Relaxed structures: C2/c SrSiO3(100) on Fd-3m Gd2Sn2O7(110)

1 cell of SrSiO3(100) on 1 of Gd2Sn2O7(110), with [010] along [1-10]; the film is strained by +3.6% and −4.1% in the plane and +0.7% along its normal. The learned potential PET-MAD placed the film on the substrate, for up to three pairs of terminations. DFT then relaxed up to 6 Å on each side of the interface, with the rest of the substrate held and the rest of the film rigid, and the same atoms of each slab alone.

The interface (20 Gd, 142 O, 24 Si, 20 Sn and 24 Sr atoms), relaxed in r2SCAN+rVV10:
230
Lattice="7.375 0 0 0 10.4299 0 0 0 56" pbc="T T F"
O 1.717 2.606 6.765
O 5.655 2.608 6.765
Sn 7.374 3.713 7.024
Gd 3.686 3.908 7.072
O 1.496 5.179 7.187
O 5.879 5.178 7.188
O 3.687 5.889 8.421
O 0 7.39 8.725
O 3.686 10.334 8.711
Gd 1.851 1.314 8.793
Gd 5.525 1.315 8.791
O 3.686 2.787 8.839
Sn 1.758 6.423 8.757
Sn 5.617 6.423 8.757
O 7.374 0.163 8.879
O -0.001 2.985 8.867
O 2.146 7.835 10.175
O 5.227 7.836 10.175
O 1.62 5.188 10.348
O 5.757 5.188 10.348
Gd 0 9.181 10.494
Sn 3.687 9.184 10.45
Sn 0.001 3.899 10.636
Gd 3.689 3.805 10.741
O 1.586 2.621 10.91
O 5.789 2.622 10.912
O 2.111 10.4 10.91
O 5.262 10.401 10.911
O 0 0.397 12.43
Sn 1.844 1.304 12.43
Sn 5.531 1.304 12.43
O 3.688 2.21 12.43
O 0 4.818 12.43
O 3.688 5.215 12.43
Gd 1.844 6.519 12.43
Gd 5.531 6.519 12.43
O 0 7.822 12.43
O 3.688 8.22 12.43
O 2.125 0 13.993
O 5.25 0 13.993
O 1.563 2.608 13.993
O 5.812 2.608 13.993
Sn 0 3.911 14.274
Gd 3.688 3.911 14.274
Gd 0 9.126 14.274
Sn 3.688 9.126 14.274
O 1.563 5.215 14.555
O 5.812 5.215 14.555
O 2.125 7.822 14.555
O 5.25 7.822 14.555
O 0 0 16.118
Gd 1.844 1.304 16.118
Gd 5.531 1.304 16.118
O 3.688 2.608 16.118
O 0 3.005 16.118
O 3.688 5.612 16.118
Sn 1.844 6.519 16.118
Sn 5.531 6.519 16.118
O 0 7.425 16.118
O 3.688 10.033 16.118
O 1.563 5.215 17.68
O 5.812 5.215 17.68
O 2.125 7.822 17.68
O 5.25 7.822 17.68
Sn 0 3.911 17.961
Gd 3.688 3.911 17.961
Gd 0 9.126 17.961
Sn 3.688 9.126 17.961
O 2.125 0 18.242
O 5.25 0 18.242
O 1.563 2.608 18.242
O 5.812 2.608 18.242
O 0.004 0.411 19.758
Sn 1.829 1.271 19.785
Sn 5.551 1.269 19.784
O 3.689 2.171 19.781
O 7.367 4.871 19.791
O 3.69 5.26 19.754
Gd 1.859 6.594 19.804
Gd 5.51 6.598 19.816
O 7.372 7.865 19.875
O 3.688 8.255 19.885
O 1.581 2.636 21.287
O 5.805 2.636 21.272
O 2.088 10.392 21.324
O 5.305 10.38 21.323
Gd 3.693 3.806 21.462
Sn 0.006 3.94 21.572
Sn 3.692 9.205 21.823
O 1.648 5.231 21.86
O 5.726 5.205 21.898
Gd 7.365 9.156 21.855
O 5.223 7.847 22.131
O 2.113 7.887 22.113
O 7.353 3.018 23.329
Gd 1.9 1.386 23.391
Gd 5.509 1.399 23.401
O 3.708 2.924 23.476
Sn 1.761 6.437 23.477
Sn 5.577 6.38 23.523
O 3.708 10.391 23.495
O 0.017 0.131 23.594
O 7.344 7.346 23.604
O 3.66 6.091 24.04
O 1.477 5.02 24.836
O 5.786 5.015 25.004
Sn 7.323 3.638 25.228
Gd 3.5 4.054 25.347
O 1.675 2.374 25.424
O 5.875 2.188 25.509
Sr 0.094 0.304 26.347
O 2.267 9.494 26.724
O 0.305 4.089 27.122
Si 1.856 8.422 27.826
O 2.9 3.51 27.895
O 2.14 6.87 27.894
Si 1.257 3.172 28.035
O 0.169 8.59 27.978
O 1.027 1.608 28.142
Sr 3.484 0.756 28.284
Sr 7.086 6.052 28.481
O 5.778 10.392 28.617
O 4.853 5.158 28.74
Si 3.992 3.914 29.17
Si 6.545 9.125 29.2
O 2.481 9.066 29.27
O 0.721 3.802 29.47
O 4.67 2.556 29.656
O 5.786 7.862 29.801
Sr 3.546 6.915 30.213
Sr 6.93 1.691 30.298
O 0.186 9.636 30.429
O 3.019 4.392 30.454
O 2.274 0.792 30.724
Si 1.845 9.696 30.683
Si 1.392 4.498 30.809
O 0.965 6.026 30.771
O 2.191 8.672 31.849
O 1.059 3.516 32.005
Sr 3.411 2.396 32.16
Sr 7.101 7.612 32.159
O 5.938 1.283 32.463
O 4.576 6.496 32.461
Si 5.536 0.269 33.617
O 4.602 3.949 33.601
Si 4.977 5.485 33.618
O 5.91 9.163 33.602
O 3.878 0.374 33.821
O 6.636 5.59 33.821
Sr 7.202 3.05 34.033
Sr 3.311 8.265 34.032
O 2.071 2.133 34.478
O 1.064 7.352 34.479
Si 2.844 0.869 35.038
O 6.182 0.868 35.04
Si 0.294 6.086 35.038
O 4.331 6.083 35.039
O 1.066 4.821 35.598
O 2.074 10.035 35.601
Sr 3.309 3.904 36.045
Sr 7.202 9.12 36.045
O 3.878 1.367 36.256
O 6.637 6.581 36.257
Si 5.536 1.471 36.459
O 5.911 3.007 36.47
Si 4.978 6.686 36.459
O 4.602 8.222 36.47
O 5.938 0.463 37.618
O 4.575 5.677 37.618
Sr 7.099 4.556 37.918
Sr 3.413 9.772 37.917
O 2.25 3.443 38.221
O 0.888 8.657 38.219
O 2.222 0.893 39.36
Si 1.849 2.43 39.375
O 0.915 6.11 39.359
Si 1.289 7.646 39.376
O 0.19 2.534 39.578
O 2.948 7.751 39.578
Sr 3.515 5.211 39.791
Sr 6.998 10.425 39.79
O 5.759 4.293 40.235
O 4.752 9.512 40.237
O 2.494 3.028 40.798
Si 6.531 3.03 40.796
O 0.643 8.244 40.797
Si 3.982 8.246 40.796
O 5.761 1.765 41.359
O 4.754 6.981 41.356
Sr 3.515 0.85 41.803
Sr 6.997 6.064 41.802
O 0.19 3.527 42.014
O 2.95 8.742 42.015
Si 1.849 3.631 42.217
O 2.224 5.167 42.228
Si 1.29 8.846 42.217
O 0.915 10.382 42.228
O 2.25 2.623 43.376
O 0.888 7.838 43.376
Sr 7.101 1.503 43.675
Sr 3.411 6.717 43.676
O 4.635 0.425 43.942
O 5.818 5.639 43.945
O 5.913 3.103 45.088
Si 5.495 4.635 45.122
O 4.63 8.309 45.102
Si 5.04 9.84 45.103
O 6.688 9.965 45.329
O 3.844 4.678 45.429
Sr 3.334 2.135 45.507
Sr 7.247 7.466 45.635
O 1.041 1.359 46.016
O 2.041 6.424 46.089
O 4.426 0.063 46.503
O 6.174 5.247 46.519
Si 0.354 0.017 46.575
Si 2.85 5.205 46.667
O 1.261 9.208 46.907
Sr 7.177 3.075 47.356
O 2.169 3.919 47.351
Sr 3.434 8.413 47.574
O 6.715 0.502 47.804
O 4.817 2.228 47.857
O 3.878 5.759 47.871
O 5.883 7.435 47.902
Si 5.057 0.626 47.965
Si 5.581 5.903 47.959
O 5.945 4.79 49.053
O 4.294 10.26 49.07
Sr 3.848 3.659 49.265

The strained slab of C2/c SrSiO3(100) alone (72 O, 24 Si and 24 Sr atoms), relaxed in r2SCAN+rVV10:
120
Lattice="7.375 0 0 0 10.4299 0 0 0 35.84" pbc="T T F"
Sr 0.122 0.223 6.58
O 0.609 4.085 6.769
O 2.25 9.541 6.781
Si 1.356 3.272 7.876
O 2.202 6.892 7.925
Si 1.894 8.427 7.877
O 1.108 1.671 7.979
O 3.011 3.388 8.045
O 0.193 8.571 7.987
Sr 7.136 5.931 8.284
Sr 3.475 0.823 8.494
O 5.848 10.407 8.497
O 4.947 5.122 8.931
Si 6.533 9.122 9.184
O 0.728 3.835 9.335
Si 4.037 3.882 9.265
O 2.48 9.076 9.321
O 4.721 2.537 9.824
O 5.722 7.904 9.767
Sr 3.556 6.865 10.216
Sr 7.013 1.764 10.334
O 0.154 9.652 10.415
O 2.995 4.37 10.505
O 2.225 0.795 10.743
Si 1.347 4.489 10.732
O 0.939 6.023 10.725
Si 1.804 9.691 10.717
O 0.943 3.475 11.893
O 2.127 8.687 11.896
Sr 3.406 2.394 12.161
Sr 7.095 7.609 12.16
O 5.932 1.28 12.465
O 4.57 6.494 12.462
Si 5.531 0.267 13.619
O 4.597 3.947 13.603
Si 4.971 5.483 13.619
O 5.904 9.16 13.604
O 3.872 0.371 13.822
O 6.63 5.588 13.822
Sr 7.197 3.048 14.035
Sr 3.305 8.263 14.034
O 2.066 2.131 14.479
O 1.059 7.35 14.48
Si 2.838 0.867 15.04
O 6.177 0.865 15.041
Si 0.289 6.083 15.04
O 4.325 6.081 15.041
O 1.061 4.818 15.599
O 2.068 10.032 15.602
Sr 3.304 3.901 16.046
Sr 7.197 9.117 16.047
O 3.872 1.365 16.257
O 6.632 6.579 16.259
Si 5.531 1.469 16.461
O 5.906 3.004 16.471
Si 4.973 6.684 16.461
O 4.597 8.219 16.472
O 5.932 0.46 17.62
O 4.57 5.675 17.619
Sr 7.093 4.554 17.919
Sr 3.408 9.77 17.918
O 2.245 3.441 18.223
O 0.883 8.654 18.22
O 2.217 0.891 19.362
Si 1.843 2.427 19.377
O 0.909 6.108 19.361
Si 1.284 7.643 19.377
O 0.185 2.532 19.58
O 2.943 7.748 19.58
Sr 3.51 5.208 19.793
Sr 6.993 10.423 19.792
O 5.753 4.291 20.237
O 4.747 9.51 20.238
O 2.489 3.026 20.799
Si 6.526 3.028 20.798
O 0.638 8.242 20.799
Si 3.976 8.244 20.798
O 5.756 1.763 21.36
O 4.748 6.979 21.357
Sr 3.509 0.848 21.805
Sr 6.991 6.062 21.804
O 0.185 3.525 22.015
O 2.944 8.739 22.017
Si 1.843 3.629 22.219
O 2.218 5.165 22.229
Si 1.285 8.844 22.219
O 0.909 10.38 22.23
O 2.245 2.621 23.378
O 0.883 7.835 23.377
Sr 7.095 1.5 23.676
Sr 3.406 6.715 23.677
O 4.63 0.423 23.944
O 5.812 5.637 23.946
O 5.908 3.101 25.09
Si 5.49 4.632 25.124
O 4.625 8.307 25.103
Si 5.034 9.838 25.105
O 6.683 9.963 25.33
O 3.839 4.675 25.431
Sr 3.329 2.133 25.508
Sr 7.242 7.463 25.637
O 1.036 1.357 26.017
O 2.036 6.422 26.091
O 4.42 0.061 26.504
O 6.168 5.244 26.52
Si 0.348 0.014 26.576
Si 2.845 5.202 26.668
O 1.256 9.206 26.909
Sr 7.172 3.073 27.357
O 2.164 3.916 27.353
Sr 3.429 8.411 27.575
O 6.71 0.5 27.806
O 4.811 2.226 27.858
O 3.873 5.757 27.872
O 5.878 7.433 27.904
Si 5.052 0.624 27.966
Si 5.576 5.901 27.961
O 5.94 4.788 29.055
O 4.289 10.258 29.072
Sr 3.842 3.657 29.266
